Trigonal SrRuPb2O6 from first principles

SrRuPb2O6 was derived from CaRuPb2O6 (R-3; itself a constructed crystal) by replacing Ca by Sr.

r2SCAN: meta-GGA DFT (our DFT code), gave the structure
HSE06: hybrid DFT (our DFT code), relaxed for itself
PBEsol: plane-wave DFT (our DFT code), relaxed for itself

Computing times, on virtual CPUs of a shared AMD EPYC server
Method | k-points | One run
r2SCAN (our DFT code) | 6×6×6 | 72 s on 1 CPU
PBEsol (our DFT code) | 6×6×6 | 41 s on 1 CPU
revTPSS (VASP) | 6×6×6 | not given
OFR2 (VASP) | 6×6×6 | not given
HISS (our DFT code) | 6×6×6 | 73 s on 8 CPUs
HSE06 (our DFT code) | 6×6×6 | 98 s on 8 CPUs
PBEsol+DMFT (w2dynamics) | 6×6×6 | not given
One run is the wall time to compute the 10-atom cell from scratch, at fixed geometry with those k-points, plus any analysis of its bands, orbitals and charges, which differs between methods. DMFT's k-points and times are for primitive cells, which can have fewer atoms, and one run covers its bands and all the iterations of its loop.

r2SCAN tends to overstate a metal's moments. HSE06 tends to make a metal's bands too wide and its moments too large, so a GGA is often nearer to measurement. Bulk SrRuPb2O6 was computed with parallel spins. At its relaxed geometry under PBEsol, the lower of two antiparallel starts ends within 15 meV per magnetic atom, so the true order is left open. That test may not hold for r2SCAN, which finds much larger moments.

Property | r2SCAN | HSE06 | PBEsol
Formation energy (eV/atom) | −1.554 | −1.303 | −1.451
Spin moment per atom (μB) | 0.20 | 0.20 | 0.15
Volume per atom (Å³) | 14.79 | 14.77 | 14.51
Bulk modulus (GPa) | n/a | n/a | 89

It has no band gap in r2SCAN, and the states at the Fermi level are mainly O p and Ru d. It has none in HISS or HSE06 either. BLYP in the program VASP disagrees on the volume per atom, giving 15.89 Å³. Dynamical mean-field theory (PBEsol+DMFT in w2dynamics; U = 4.8 eV and J = 0.62 eV on Ru d; a static U of 8 eV on O p) describes the paramagnet at 600 K. Such results depend on U and J, and some true Mott insulators stay metals. The paramagnet is a bad metal, in which d electrons of Ru scatter too strongly to form quasiparticles, so it has no mass enhancement. It has unscreened d moments of up to 1.3 μB.

At 0 K, r2SCAN finds no imaginary vibration at the zone centre, though HSE06 finds it unstable, with imaginary vibration at the zone centre (down to 500i cm⁻¹).

{"space_group": "R-3 (No. 148, hexagonal axes)", "abc_angstrom": [6.136, 6.136, 13.603], "angles": [90, 90, 120], "sites": [["O", "18f", 0.0666, 0.4344, 0.2521], ["Sr", "3a", 0, 0, 0], ["Ru", "3b", 0, 0, 0.5], ["Pb", "6c", 0, 0, 0.2708]]}